Relaxed structures: amorphous SiO2/HfO2 with an oxide layer of 75% Dy and 25% Mg

Each slab has the added oxide between SiO2 below and HfO2 above. Learned potentials melted, quenched and relaxed it. DFT then relaxed only its middle, for up to 12 steps.

A slab (Dy6Hf24Mg2O107Si24), relaxed in r2SCAN:
163
Lattice="10.5 0 0 0 10.5 0 0 0 29" pbc="T T F"
O 8.038 7.598 5.34
O 1.297 8.131 5.426
O 9.515 9.741 5.363
O 1.614 5.299 5.543
O 1.598 0.231 5.59
O 8.597 4.931 5.726
O 2.584 2.646 5.84
O 6.602 9.758 5.819
Si 0.568 9.525 5.923
Si 8.099 9.102 5.97
O 4.185 0.449 6.301
O 0.085 3.268 6.338
Si 1.607 3.85 6.348
Si 8.619 6.443 6.304
Si 1.216 6.733 6.266
Si 2.69 1.112 6.423
O 10.165 6.702 6.706
Si 9.147 3.828 6.801
O 7.977 2.748 6.967
Si 5.559 10.349 6.959
O 0.426 9.484 7.549
O 2.138 6.81 7.601
O 8.351 9.051 7.582
O 6.371 1.012 7.706
O 7.773 6.522 7.677
O 2.039 4.202 7.866
O 2.243 1.185 7.992
O 9.152 0.88 8.167
Si 7.746 1.691 8.163
O 5.19 9.317 8.191
O 9.245 4.48 8.31
Si 9.56 9.828 8.337
Si 2.451 5.575 8.614
O 6.657 4.666 8.936
Si 8.066 5.465 8.857
O 4.051 5.562 8.859
Si 2.393 1.02 9.592
O 7.578 2.287 9.614
Si 5.273 4.945 9.759
Si 5.09 9.771 9.767
O 3.739 0.157 9.926
O 9.63 9.305 9.87
O 1.635 5.71 10.029
O 1.014 0.439 10.179
O 2.535 2.437 10.344
O 8.488 6.097 10.289
O 6.466 10.496 10.29
O 4.832 3.554 10.441
Si 7.38 1.232 10.818
O 5.012 8.543 10.799
O 5.522 5.989 10.994
Si 10.275 10.29 11.012
O 8.972 0.822 11.284
Si 3.573 3.124 11.365
Si 2.081 5.796 11.597
O 3.142 7.004 11.696
Si 4.739 7.235 11.703
Si 8.607 5.544 11.797
O 6.878 2.025 12.044
O 9.348 4.182 11.951
O 2.847 4.428 12.004
O 0.284 9.77 12.412
O 4.012 2.174 12.568
O 0.92 6.076 12.711
O 7.83 6.293 12.902
Dy 8.776 2.413 13.057
O 5.203 7.452 13.237
O 3.661 10.471 13.942
O 7.073 3.599 14.031
Dy 5.868 9.501 13.952
Si 3.701 1.579 14.061
Mg 6.433 5.514 14.124
O 7.135 0.851 14.199
Si 1.036 6.532 14.309
Dy 1.107 10.209 14.343
O 1.755 7.992 14.389
O 9.874 1.14 14.508
O 2.401 2.193 14.748
Si 6.583 2.291 14.81
O 4.968 2.149 15.017
O 7.815 8.981 15.015
O 10.128 6.434 15.091
O 1.997 5.558 15.241
O 4.771 5.482 15.372
Dy 3.649 7.367 15.493
Hf 8.567 0.292 15.807
Mg 3.105 3.865 15.766
O 7.279 5.951 15.809
O 5.157 8.941 15.778
Hf 8.558 7.4 15.983
O 10.231 9.33 16.01
O 7.422 2.157 16.177
Hf 5.716 5.517 17.23
O 4.41 3.873 17.323
Dy 0.788 5.618 17.346
O 1.995 7.625 17.431
O 7.204 0.005 17.522
O 9.597 0.892 17.488
O 1.901 3.664 17.469
O 4.562 7.258 17.523
O 4.484 0.321 17.608
O 7.175 7.65 17.609
O 1.653 0.407 17.738
Dy 5.757 2.114 17.774
O 9.733 7.182 17.766
Hf 5.634 9.138 17.797
O 6.904 4.068 17.883
Hf 0.626 9.137 17.907
O 9.859 4.064 17.975
Hf 0.477 2.258 18.174
Hf 3.261 3.901 19.133
Hf 3.194 0.384 19.168
Hf 8.406 0.452 19.2
Hf 8.308 3.818 19.224
Hf 3.243 7.292 19.182
O 9.619 9.277 19.244
O 4.436 5.565 19.289
Hf 8.327 7.598 19.252
O 4.258 2.168 19.408
O 4.321 9.058 19.369
O 1.812 5.672 19.472
O 7.088 2.071 19.592
O 9.607 2.122 19.639
O 1.816 9.087 19.643
O 1.792 2.182 19.682
O 7.651 5.725 19.686
O 7.058 9.183 19.691
O 3.017 0.406 21.322
O 8.268 0.406 21.326
O 3.015 3.906 21.324
O 8.267 3.906 21.328
O 3.017 7.406 21.321
O 8.269 7.405 21.326
O 0.489 0.406 21.515
O 5.739 0.406 21.518
O 0.487 3.907 21.519
O 5.737 3.904 21.518
O 0.488 7.407 21.518
O 5.741 7.405 21.517
Hf 1.603 2.157 21.805
Hf 6.855 2.156 21.811
Hf 1.603 5.658 21.805
Hf 6.854 5.654 21.809
Hf 1.604 9.156 21.803
Hf 6.855 9.156 21.808
Hf 4.267 0.404 22.908
Hf 9.52 0.405 22.909
Hf 4.266 3.904 22.909
Hf 9.517 3.905 22.912
Hf 4.268 7.405 22.905
Hf 9.518 7.406 22.911
O 0.165 2.154 23.332
O 2.972 2.158 23.28
O 5.414 2.155 23.335
O 8.224 2.158 23.285
O 0.165 5.656 23.333
O 2.971 5.66 23.279
O 5.412 5.654 23.331
O 8.222 5.657 23.284
O 0.166 9.156 23.331
O 2.973 9.159 23.278
O 5.414 9.154 23.331
O 8.223 9.158 23.283

A slab (Dy6Hf24Mg2O107Si24), relaxed in r2SCAN:
163
Lattice="10.5 0 0 0 10.5 0 0 0 29" pbc="T T F"
O 3.55 8.438 5.197
O 6.117 7.909 5.258
O 8.722 7.001 5.429
O 0.806 8.001 5.391
O 2.307 5.9 5.638
Si 2.321 7.546 5.819
O 5.354 0.035 5.856
O 6.654 5.325 5.899
Si 4.986 8.916 5.883
Si 7.18 6.887 5.989
O 6.625 2.439 6.261
Si 10.06 7.42 6.295
O 7.717 10.283 6.725
Si 6.469 0.862 6.781
O 0.992 3.598 6.832
Si 6.401 3.985 6.842
Si 1.484 5.181 6.886
O 0.138 6.085 7.056
O 9.618 8.591 7.347
O 4.889 4.062 7.411
O 2.421 7.739 7.434
O 7.299 7.582 7.475
O 4.834 8.659 7.49
Si 8.091 9.01 7.712
O 7.447 4.266 8.041
O 2.571 5.163 8.112
Si 1.266 2.675 8.167
O 0.709 1.144 8.279
Si 3.432 8.661 8.284
O 2.777 10.134 8.277
O 6.251 1.048 8.406
O 2.889 2.609 8.358
Si 3.678 4.028 8.478
Si 1.568 0.201 9.235
O 7.655 9.34 9.203
Si 7.157 0.317 9.566
O 0.809 3.358 9.58
Si 7.808 4.67 9.571
O 0.431 9.623 9.634
O 8.676 6.002 9.757
O 3.547 8.058 9.814
O 8.538 1.075 9.871
O 4.021 4.326 10.063
O 8.638 3.519 10.274
O 2.01 1.163 10.482
O 6.463 4.801 10.49
O 6.26 0.239 10.882
Si 8.875 2.146 11.029
Si 1.236 2.537 10.975
O 10.488 7.444 10.956
Si 0.383 8.986 11.108
Si 5.225 4.076 11.174
Si 9.181 6.511 11.242
Si 3.199 8.25 11.424
O 5.382 2.537 11.557
Mg 2.74 5.128 11.646
O 1.923 9.217 11.554
O 10.334 2.048 11.65
O 2.005 3.464 11.977
O 8.004 7.259 11.996
Si 6.338 1.334 12.055
O 4.447 9.036 12.096
O 9.774 5.287 12.155
O 9.901 9.742 12.168
O 7.819 1.938 12.251
O 2.783 6.923 12.27
O 4.625 4.821 12.488
O 5.937 0.513 13.377
Si 4.79 9.763 13.5
Si 10.122 9.538 13.768
O 0.909 8.556 13.923
Dy 7.26 7.497 13.958
O 3.666 0.196 14.134
Hf 9.786 4.813 14.071
Si 4.829 4.794 14.189
O 6.067 5.756 14.527
O 5.484 8.707 14.469
O 0.055 0.368 14.601
Hf 1.895 6.936 14.631
O 8.873 8.94 14.575
O 9.114 3.128 14.735
O 4.955 3.292 14.709
O 3.567 5.607 14.844
O 1.032 5.027 14.888
O 8.946 6.321 14.901
O 3.051 8.167 15.547
Dy 2.113 10.146 15.498
Dy 5.301 1.41 15.614
Hf 9.504 1.657 15.864
O 7.531 1.004 16.104
Dy 4.925 7.113 16.24
O 0.738 7.276 16.31
O 7.133 7.842 16.446
Hf 9.268 7.816 16.407
O 1 1.994 16.584
O 3.656 0.657 16.752
Dy 1.857 4.44 17.071
O 9.051 9.528 17.646
O 9.085 2.265 17.746
O 1.54 9.804 17.747
O 3.095 6.058 17.763
O 8.827 6.524 17.882
Mg 2.161 7.872 17.882
O 4.262 8.412 17.878
O 3.197 2.99 18.043
Hf 2.151 1.204 18.08
O 5.87 6.136 18.147
Hf 7.589 0.81 18.166
O 6.034 2.083 18.355
Hf 7.146 7.715 18.551
O 6.461 9.75 18.635
O 0.464 4.421 18.757
O 0.684 7.559 19.191
Hf 4.353 6.362 19.439
O 0.761 1.304 19.526
Hf 4.542 2.706 19.482
Hf 9.849 2.793 19.532
Hf 9.902 6.123 19.525
Hf 4.651 9.422 19.512
Dy 10.358 9.592 19.451
O 3.629 0.893 19.794
O 8.579 1.019 19.952
O 8.62 7.845 20.023
O 8.702 4.405 20.069
O 3.822 4.489 20.051
O 5.782 7.813 20.057
O 3.207 7.989 20.06
O 4.58 2.687 21.667
O 9.829 2.684 21.665
O 4.581 6.176 21.665
O 9.829 6.181 21.665
O 4.583 9.677 21.661
O 9.836 9.678 21.665
O 2.05 2.679 21.856
O 7.301 2.681 21.859
O 2.051 6.178 21.856
O 7.302 6.179 21.861
O 2.056 9.68 21.863
O 7.306 9.678 21.853
Hf 3.167 0.931 22.146
Hf 8.419 0.931 22.141
Hf 3.17 4.43 22.148
Hf 8.419 4.43 22.147
Hf 3.17 7.928 22.143
Hf 8.422 7.928 22.147
Hf 0.581 2.68 23.25
Hf 5.835 9.677 23.245
Hf 5.832 2.679 23.252
Hf 0.584 6.179 23.25
Hf 5.833 6.177 23.253
Hf 0.582 9.678 23.252
O 4.536 0.932 23.616
O 9.783 0.933 23.618
O 4.537 4.436 23.626
O 9.788 4.436 23.623
O 4.539 7.93 23.615
O 9.79 7.931 23.622
O 1.726 0.931 23.675
O 6.977 0.926 23.666
O 1.73 4.427 23.673
O 6.981 4.426 23.677
O 1.732 7.927 23.673
O 6.982 7.931 23.674

A slab (Dy6Hf24Mg2O107Si24), relaxed in r2SCAN:
163
Lattice="10.5 0 0 0 10.5 0 0 0 29" pbc="T T F"
O 10.174 3.996 5.295
O 0.719 6.55 5.362
O 10.313 9.225 5.455
O 7.575 3.194 5.596
O 9.475 1.37 5.686
O 2.319 4.42 5.673
O 6.128 1.006 5.772
O 4.923 3.544 5.947
Si 0.816 5 5.927
Si 9.132 2.937 6.003
Si 0.765 8.012 6.066
O 2.261 8.677 6.126
O 4.152 6.164 6.215
Si 10.264 0.127 6.339
Si 6.217 2.586 6.274
O 5.412 8.695 6.349
Si 3.755 4.588 6.446
O 3.888 0.28 6.526
O 1.303 0.606 6.555
Si 5.433 10.312 6.667
Si 2.505 10.096 6.928
Si 4.936 7.294 7.092
O 0.504 5.069 7.525
O 6.242 6.45 7.539
O 9.269 3.171 7.607
O 0.287 7.834 7.61
O 9.679 10.195 7.802
O 6.409 2.52 7.899
O 3.454 4.271 8.009
O 8.171 8.088 7.96
O 6.099 10.469 8.15
Si 9.75 4.507 8.392
O 4.032 7.667 8.396
Si 9.619 8.668 8.36
O 8.523 5.543 8.518
Si 7.463 6.754 8.532
O 2.544 9.824 8.52
Si 6.594 1.3 8.96
Si 3.918 3.442 9.418
O 4.705 1.955 9.496
O 10.395 4.128 9.791
Mg 2.978 0.633 9.905
Si 3.481 8.159 9.867
O 2.404 2.839 9.971
O 6.939 6.877 10
O 9.879 8.577 9.957
O 7.504 0.874 10.148
O 1.909 8.026 10.242
O 4.697 4.473 10.41
Si 1.037 3.492 10.713
O 4.064 9.548 10.687
O 4.116 6.982 10.788
O 0.889 10.452 10.939
Si 0.676 8.774 10.961
O 0.214 2.355 11.498
Si 4.779 5.738 11.507
Si 7.444 7.126 11.51
O 7.411 8.791 11.52
O 1.58 4.674 11.647
Si 7.434 10.401 11.555
Si 10.456 0.83 12.003
O 5.953 0.299 12.108
O 8.878 0.409 12.078
O 8.792 6.648 12.14
O 6.21 6.215 12.202
Si 4.613 9.812 12.314
O 0.533 8.434 12.514
O 3.925 5.221 12.777
O 5.083 8.45 13.001
Si 2.403 4.729 13.065
O 3.401 10.478 13.108
O 0.466 0.811 13.496
O 2.35 3.288 13.756
Dy 10.157 6.849 13.876
O 1.688 5.847 13.978
Hf 6.326 7.95 14.491
Dy 1.738 9.939 14.535
O 7.286 9.597 14.583
Dy 0.3 2.762 14.823
O 9.606 4.772 15.023
O 7.945 6.728 14.954
O 0.697 8.086 15.448
Dy 3.689 2.546 15.495
O 9.222 1.41 15.631
O 1.84 1.242 15.664
O 4.254 4.689 15.741
O 5.701 1.363 15.796
Dy 3.023 6.425 15.75
O 4.875 7.84 15.754
Si 8.318 5.387 15.859
Hf 7.463 0.507 15.993
O 7.083 4.422 16.182
O 1.445 3.579 16.578
O 9.127 5.976 17.254
O 6.83 9.543 17.342
O 1.421 6.372 17.411
O 1.555 9.725 17.371
O 9.412 9.744 17.406
Dy 0.227 1.054 17.473
Hf 5.455 4.764 17.489
O 4.374 2.848 17.606
O 6.57 6.507 17.621
Hf 0.346 8.203 17.586
O 9.606 3.012 17.685
O 4.064 6.418 17.69
O 4.214 9.859 17.687
Mg 5.294 1.04 17.85
Hf 0.294 4.636 17.814
Hf 5.412 8.177 17.956
O 7.249 1.3 18.231
O 6.974 4.375 18.946
O 1.828 1.301 18.965
Hf 8.159 9.767 18.995
Hf 8.274 2.832 19.114
Hf 7.992 6.324 19.089
Hf 2.817 9.927 19.062
Hf 3.082 2.873 19.171
O 1.728 4.5 19.219
Hf 2.754 6.364 19.195
O 1.659 8.119 19.244
O 9.448 7.966 19.293
O 6.916 8.156 19.448
O 4.271 4.661 19.539
O 9.421 1.005 19.568
O 4.292 1.136 19.625
O 9.489 4.739 19.578
O 4.174 8.086 19.607
O 3.083 2.86 21.214
O 8.334 2.862 21.218
O 3.075 6.346 21.217
O 8.325 6.346 21.218
O 3.082 9.85 21.215
O 8.334 9.85 21.216
O 0.358 2.852 21.408
O 5.609 2.855 21.411
O 0.351 6.348 21.413
O 5.601 6.354 21.418
O 0.358 9.847 21.405
O 5.604 9.851 21.412
Hf 4.493 1.104 21.7
Hf 9.745 1.099 21.698
Hf 4.488 4.603 21.703
Hf 9.735 4.599 21.704
Hf 4.488 8.101 21.704
Hf 9.739 8.097 21.701
Hf 1.825 2.851 22.796
Hf 7.076 2.854 22.801
Hf 1.82 6.346 22.8
Hf 7.071 6.352 22.804
Hf 1.824 9.847 22.796
Hf 7.074 9.851 22.798
O 0.677 1.097 23.223
O 3.116 1.103 23.165
O 5.928 1.103 23.226
O 8.367 1.104 23.165
O 0.67 4.598 23.23
O 3.112 4.6 23.174
O 5.92 4.603 23.233
O 8.361 4.603 23.179
O 0.673 8.1 23.229
O 3.112 8.099 23.171
O 5.923 8.106 23.234
O 8.364 8.099 23.169

A slab (Dy6Hf24Mg2O107Si24), relaxed in r2SCAN:
163
Lattice="10.5 0 0 0 10.5 0 0 0 29" pbc="T T F"
O 3.506 0.895 5.164
O 6.03 0.002 5.291
O 0.724 1.404 5.314
O 8.492 1.073 5.392
O 3.828 8.836 5.603
Si 4.524 10.298 5.827
Si 2.151 1.126 6.047
Si 7.138 0.727 6.237
Si 9.848 1.529 6.171
O 7.426 4.479 6.22
O 1.508 7.546 6.164
O 4.62 3.964 6.276
O 1.972 4.996 6.373
O 9.909 5.659 6.454
O 9.697 3.078 6.578
Si 2.565 8.672 6.647
O 6.497 2.115 6.807
Si 0.924 6.165 6.838
O 1.912 10.171 6.769
O 2.488 2.455 6.943
Si 6.124 3.7 6.879
Si 3.104 3.962 6.943
Si 8.919 4.444 6.926
O 7.571 10.186 7.42
O 4.598 0.019 7.465
O 9.974 0.565 7.484
O 3.237 8.404 8.121
Si 8.942 10.105 8.302
O 6.092 4.233 8.422
O 3.309 4.565 8.408
O 0.801 6.593 8.407
O 8.658 4.427 8.544
O 9.435 8.549 8.537
Si 4.135 9.627 8.75
Si 7.184 5.021 9.308
O 6.651 6.556 9.349
Si 10.34 7.446 9.396
O 5.459 8.958 9.458
O 0.959 4.254 9.704
O 3.421 0.07 9.804
O 8.677 0.242 9.777
Si 2.535 4.179 9.784
O 2.79 2.587 9.965
O 9.332 6.389 10.178
Si 5.984 7.687 10.338
O 0.471 8.218 10.645
Si 3.43 1.38 10.719
Dy 9.68 4.114 10.7
O 7.418 4.434 10.786
O 3.114 5.024 11.025
O 4.643 7.181 11.108
O 4.905 1.887 11.219
Si 8.565 0.513 11.348
O 7.073 8.065 11.503
O 9.089 1.998 11.774
O 6.964 0.376 11.859
O 2.592 0.923 12.034
Si 3.966 5.985 12.005
Dy 9.352 7.684 11.984
Si 5.829 1.386 12.43
O 9.165 9.955 12.423
O 9.654 5.113 12.7
O 5.143 5.197 12.735
Dy 7.059 4.514 12.972
O 3.008 6.672 13.129
O 4.876 0.306 13.285
Si 3.215 0.487 13.442
O 6.541 2.443 13.382
Dy 6.594 8.967 13.606
O 8.216 7.551 13.923
Dy 9.012 1.318 14.061
O 2.666 9.638 14.056
Si 10.036 4.56 14.208
O 1.002 3.831 14.348
O 3.039 1.792 14.418
O 8.855 3.471 14.523
O 0.481 1.274 14.718
Hf 3.209 7.856 14.681
Si 1.553 2.409 14.988
O 7.218 5.464 15.047
O 7.608 10.361 15.015
O 5.097 8.194 15.132
O 9.838 5.845 15.185
Si 8.361 6.6 15.245
Mg 7.17 3.733 15.973
Mg 4.045 1.665 16.296
O 2.259 7.585 16.311
O 5.334 3.177 16.356
O 5.501 0.319 16.513
Si 7.108 0.459 16.462
O 2.127 2.59 16.477
O 8.211 7.55 16.513
O 7.925 1.887 16.605
Dy 5.254 8.601 17.526
O 7.514 9.973 17.758
O 7.265 4.392 17.95
O 3.242 9.71 17.879
O 0.025 6.939 17.989
O 10.484 1.717 18.084
O 0.073 9.42 18.108
O 10.476 4.152 18.159
O 3.376 4.383 18.166
Hf 1.789 8.138 18.196
Hf 5.231 3.373 18.263
Hf 8.899 8.136 18.303
O 3.877 1.864 18.426
Hf 1.7 2.971 18.426
Hf 8.805 2.856 18.498
O 3.87 7.253 18.556
O 6.741 7.385 18.708
O 6.604 2.044 19.009
Hf 3.411 0.235 19.561
Hf 0.073 0.318 19.568
Hf 0.048 5.621 19.561
Hf 3.398 5.691 19.639
Hf 7.192 5.677 19.588
Hf 7.16 0.286 19.695
O 1.777 1.499 19.817
O 1.711 6.798 19.786
O 8.862 1.474 19.937
O 8.888 6.768 19.854
O 5.31 9.87 19.91
O 5.33 4.701 19.978
O 8.771 4.238 20.093
O 1.749 4.275 20.113
O 1.812 9.48 20.078
O 8.774 9.47 20.059
O 0.057 0.225 21.748
O 0.058 5.473 21.745
O 3.543 5.474 21.745
O 7.048 5.473 21.741
O 3.552 0.223 21.752
O 7.056 0.224 21.754
O 0.057 2.947 21.947
O 3.555 2.947 21.945
O 7.059 2.948 21.942
O 0.051 8.199 21.94
O 3.551 8.198 21.946
O 7.052 8.197 21.937
Hf 1.805 4.064 22.233
Hf 5.305 4.063 22.227
Hf 8.809 4.062 22.229
Hf 1.801 9.315 22.233
Hf 5.303 9.315 22.236
Hf 8.803 9.315 22.232
Hf 0.057 1.476 23.336
Hf 3.556 1.478 23.336
Hf 7.058 1.48 23.336
Hf 0.051 6.729 23.33
Hf 3.548 6.725 23.33
Hf 7.05 6.728 23.325
O 1.804 0.184 23.708
O 5.305 0.185 23.709
O 8.81 0.184 23.706
O 1.802 5.435 23.707
O 5.298 5.434 23.695
O 8.802 5.437 23.696
O 1.808 2.627 23.763
O 5.309 2.627 23.756
O 8.806 2.628 23.763
O 1.798 7.878 23.76
O 5.303 7.875 23.758
O 8.799 7.877 23.757

A slab (Dy6Hf24Mg2O107Si24), relaxed in r2SCAN:
163
Lattice="10.5 0 0 0 10.5 0 0 0 29" pbc="T T F"
O 4.682 3.587 5.41
O 3.889 1.062 5.495
O 7.399 4.626 5.522
O 5.248 6.187 5.488
O 4.439 8.883 5.585
O 2.062 2.992 5.847
O 0.279 1.008 5.927
Si 5.783 4.693 5.906
Si 3.622 2.554 6.133
O 9.86 3.636 6.098
O 8.658 9.953 6.183
O 9.553 6.292 6.256
Si 5.192 7.603 6.283
Si 4.602 10.347 6.292
Si 0.587 2.57 6.419
Si 8.778 4.847 6.423
O 6.201 0.14 6.459
O 6.732 8.081 6.56
O 0.325 8.695 6.694
Si 10.162 10.208 6.724
Si 7.301 9.563 6.962
Si 10.303 7.266 7.348
O 5.727 4.439 7.498
O 4.367 7.405 7.653
O 3.867 2.398 7.753
O 4.069 10.345 7.837
O 0.714 2.523 8.035
O 8.222 4.952 7.97
O 1.017 6.368 7.964
O 10.142 0.188 8.278
O 9.318 7.638 8.592
O 7.586 9.566 8.565
Si 6.739 4.906 8.656
Si 4.22 1.172 8.779
O 8.708 2.114 8.917
Si 10.347 1.604 9.046
O 5.82 1.51 9.091
Si 4.479 6.776 9.126
O 3.229 5.83 9.395
O 5.981 6.102 9.445
Si 1.624 6.324 9.488
Si 8.544 8.68 9.632
Si 7.247 2.111 9.657
O 6.891 3.767 9.832
O 4.583 8.07 10.076
O 3.435 0.913 10.168
O 1.506 7.709 10.224
O 0.927 5.146 10.399
O 0.315 2.04 10.492
O 9.44 9.748 10.558
O 7.824 7.794 10.769
O 7.568 1.152 10.915
Mg 6.962 6.155 11.225
O 1.347 10.355 11.34
Si 2.854 0.402 11.619
Si 4.699 8.567 11.583
O 5.866 9.633 11.727
Si 10.315 10.159 11.86
Si 10.346 2.58 11.95
Si 0.977 5.134 12.027
Si 6.74 0.477 12.134
Mg 1.565 8.128 12.054
O 3.353 9.334 12.055
O 9.035 3.438 12.202
O 2.303 6.109 12.44
O 1.084 3.543 12.468
O 4.763 7.181 12.482
O 5.817 1.699 12.554
O 4.403 4.463 12.623
O 10.089 1.106 12.669
O 3.143 1.414 12.802
O 10.262 5.829 12.776
O 10.397 8.929 12.908
Si 3.833 5.882 13.039
O 7.426 5.923 12.993
O 7.779 10.316 13.175
Dy 8.182 8.075 13.592
Hf 4.569 2.695 13.702
Hf 8.749 4.725 13.802
O 3.694 6.115 14.629
Dy 8.902 0.874 14.784
O 8.078 3.108 14.867
O 5.525 1.496 15.14
O 8.762 6.526 15.051
O 6.565 8.261 15.133
O 5.562 4.025 15.156
O 2.696 9.449 15.151
O 3.131 2.96 15.268
O 10.338 4.643 15.425
O 0.44 0.849 15.506
O 9.185 9.223 15.52
Dy 4.466 8.113 15.555
Hf 0.81 9.287 15.851
Si 10.004 6.114 16.042
O 0.643 7.234 15.983
Dy 3.692 0.802 16.197
Hf 4.013 4.768 16.212
Dy 1.011 2.916 16.336
Hf 6.627 2.724 16.372
O 8.18 1.368 16.739
Dy 7.797 8.117 16.901
O 4.681 6.526 17.002
O 2.275 4.634 17.199
O 4.639 9.583 17.152
O 9.101 6.091 17.447
O 2.152 1.493 17.595
O 5.301 1.619 17.685
O 1.26 9.364 17.746
O 5.293 4.213 17.88
O 7.632 9.854 18.192
O 0.075 3.511 18.352
O 7.748 3.121 18.475
Hf 8.481 1.13 18.683
O 5.992 7.991 18.777
Hf 5.263 6.168 18.899
Hf 5.586 9.921 18.868
Hf 1.746 0.228 19.01
Hf 8.94 4.744 19.027
Hf 1.791 4.516 19.142
Hf 5.103 2.697 19.344
O 10.368 0.776 19.502
O 3.264 3.125 19.522
O 3.752 0.4 19.596
O 7.125 5.663 19.565
O 3.411 5.91 19.602
O 6.713 1.055 19.707
O 0.137 5.692 19.671
O 1.759 4.518 21.246
O 5.257 4.518 21.245
O 8.753 4.52 21.248
O 1.768 9.769 21.242
O 5.269 9.768 21.247
O 8.764 9.77 21.243
O 1.761 1.798 21.436
O 5.262 1.796 21.443
O 8.761 1.8 21.439
O 1.762 7.047 21.44
O 5.264 7.048 21.442
O 8.763 7.048 21.441
Hf 0.011 0.685 21.721
Hf 3.511 0.684 21.726
Hf 7.012 0.683 21.729
Hf 0.011 5.934 21.728
Hf 3.512 5.934 21.727
Hf 7.011 5.933 21.73
Hf 1.759 3.269 22.829
Hf 5.258 3.271 22.831
Hf 8.758 3.27 22.832
Hf 1.765 8.522 22.828
Hf 5.266 8.521 22.832
Hf 8.765 8.521 22.829
O 0.004 4.566 23.202
O 3.507 4.569 23.203
O 7.002 4.566 23.206
O 0.014 9.817 23.195
O 3.516 9.82 23.203
O 7.017 9.817 23.205
O 0.011 2.122 23.253
O 3.506 2.126 23.251
O 7.01 2.123 23.257
O 0.015 7.375 23.256
O 3.514 7.377 23.251
O 7.016 7.373 23.257

A slab (Dy6Hf24Mg2O107Si24), relaxed in r2SCAN:
163
Lattice="10.5 0 0 0 10.5 0 0 0 29" pbc="T T F"
O 6.951 3.549 5.414
O 6.337 0.711 5.484
O 8.089 6.135 5.74
O 4.456 2.57 5.785
O 9.718 8.455 5.796
Si 6.037 2.273 5.925
O 1.895 8.942 5.948
O 7.079 8.586 5.966
O 0.237 0.528 6.091
Si 8.378 7.651 6.332
O 2.039 2.406 6.421
Si 7.242 4.876 6.386
Si 0.393 9.435 6.39
Si 6.135 9.835 6.405
O 3.613 6.975 6.476
O 4.548 9.423 6.455
O 5.799 5.492 6.78
Si 3.227 8.515 6.803
O 9.952 2.892 6.912
Si 0.662 1.818 6.997
Si 3.451 2.865 7.04
O 3.433 4.455 7.322
Si 4.321 5.8 7.346
O 6.229 2.314 7.523
O 8.01 4.345 7.731
O 8.595 7.397 7.919
O 6.647 10.227 7.903
O 0.296 9.447 8.003
Si 8.977 3.139 8.195
O 2.76 8.645 8.377
Si 6.831 1.205 8.524
O 3.767 2.085 8.457
O 0.946 1.65 8.608
O 8.358 1.677 8.626
O 4.397 6.359 8.842
Si 1.286 8.733 9.065
O 0.512 7.299 9.241
Si 9.386 7.365 9.311
O 9.91 3.556 9.476
Si 0.546 2.471 9.929
O 6.265 1.175 10.032
Si 3.519 2.772 9.98
O 9.15 8.789 10.096
O 4.304 4.19 10.207
Si 3.97 5.801 10.306
O 8.793 6.206 10.299
O 1.958 3.115 10.371
O 1.538 9.479 10.458
O 2.379 5.907 10.626
O 4.827 9.572 10.836
O 3.935 1.612 11.008
O 10.417 1.509 11.051
Si 5.216 0.625 11.171
O 4.649 6.905 11.323
O 6.921 8.356 11.319
Si 8.417 8.82 11.508
Si 5.34 8.333 11.759
Si 9.068 5.981 11.887
Si 1.578 6.081 12.031
Si 1.728 9.177 12.05
O 0.069 5.417 12.079
O 8.64 10.283 12.211
O 1.282 7.643 12.289
Si 10.057 0.717 12.391
O 8.981 7.578 12.513
O 5.762 0.653 12.675
O 7.998 5.121 12.731
O 3.121 9.472 12.721
O 0.635 10.119 12.791
O 5.231 4.758 12.897
O 2.482 5.47 13.197
O 5.454 8.255 13.388
O 9.716 1.708 13.588
Si 6.622 4.72 13.655
Dy 7.472 1.013 14.065
Mg 2.67 3.774 14.123
O 3.762 2.156 14.236
Dy 4.287 6.413 14.17
Dy 3.8 0.013 14.445
O 6.774 3.271 14.425
Dy 7.641 7.792 14.422
O 6.479 5.956 14.736
O 0.996 3.889 15.106
O 7.718 9.681 15.241
O 3.117 7.853 15.409
O 1.676 0.844 15.517
O 5.71 0.815 15.563
Hf 0.117 2.15 15.552
Hf 5.041 2.767 15.612
O 3.899 4.53 15.613
Mg 10.248 5.417 15.844
O 8.76 1.362 15.958
O 8.794 7.046 16.14
O 9.131 3.966 16.326
Hf 7.504 0.453 17.172
O 3.797 2.279 17.249
Hf 2.492 7.691 17.209
O 1.046 5.975 17.284
O 6.345 2.541 17.35
O 0.93 2.457 17.499
Dy 2.622 4.216 17.486
O 1.039 9.146 17.468
O 6.343 9.131 17.46
Dy 2.313 0.578 17.703
O 6.86 5.747 17.748
Hf 7.866 3.859 17.784
Hf 7.769 7.668 17.771
O 3.635 9.189 17.855
O 3.765 6.328 18.027
O 8.764 9.606 18.076
O 8.63 1.949 18.46
Hf 5.067 2.313 19.046
O 4.067 4.049 19.138
O 9.306 4.367 19.105
Hf 5.332 5.684 19.115
O 9.253 7.328 19.076
Hf 10.432 9.162 19.072
Hf 5.169 9.5 19.095
Hf 10.355 2.507 19.165
Hf 0.175 5.859 19.159
O 6.463 0.573 19.349
O 3.913 0.695 19.36
O 0.823 0.569 19.481
O 6.533 3.977 19.617
O 1.298 4.139 19.567
O 1.301 7.574 19.597
O 6.24 7.608 19.557
O 0.048 2.332 21.228
O 5.296 2.333 21.235
O 0.048 5.833 21.23
O 5.297 5.832 21.236
O 0.049 9.332 21.23
O 5.298 9.332 21.235
O 2.575 2.327 21.43
O 7.823 2.328 21.431
O 2.575 5.828 21.429
O 7.824 5.829 21.43
O 2.576 9.328 21.427
O 7.826 9.327 21.431
Hf 1.463 0.577 21.714
Hf 6.712 0.577 21.72
Hf 1.463 4.078 21.713
Hf 6.711 4.078 21.719
Hf 1.462 7.577 21.713
Hf 6.712 7.578 21.719
Hf 4.048 2.326 22.82
Hf 9.3 2.327 22.814
Hf 4.047 5.827 22.819
Hf 9.299 5.827 22.815
Hf 4.048 9.326 22.818
Hf 9.3 9.326 22.817
O 0.095 0.581 23.187
O 2.903 0.577 23.242
O 5.343 0.579 23.192
O 8.155 0.577 23.242
O 0.095 4.079 23.186
O 2.902 4.078 23.241
O 5.344 4.079 23.193
O 8.155 4.078 23.241
O 0.096 7.58 23.188
O 2.902 7.577 23.24
O 5.343 7.58 23.193
O 8.154 7.577 23.244
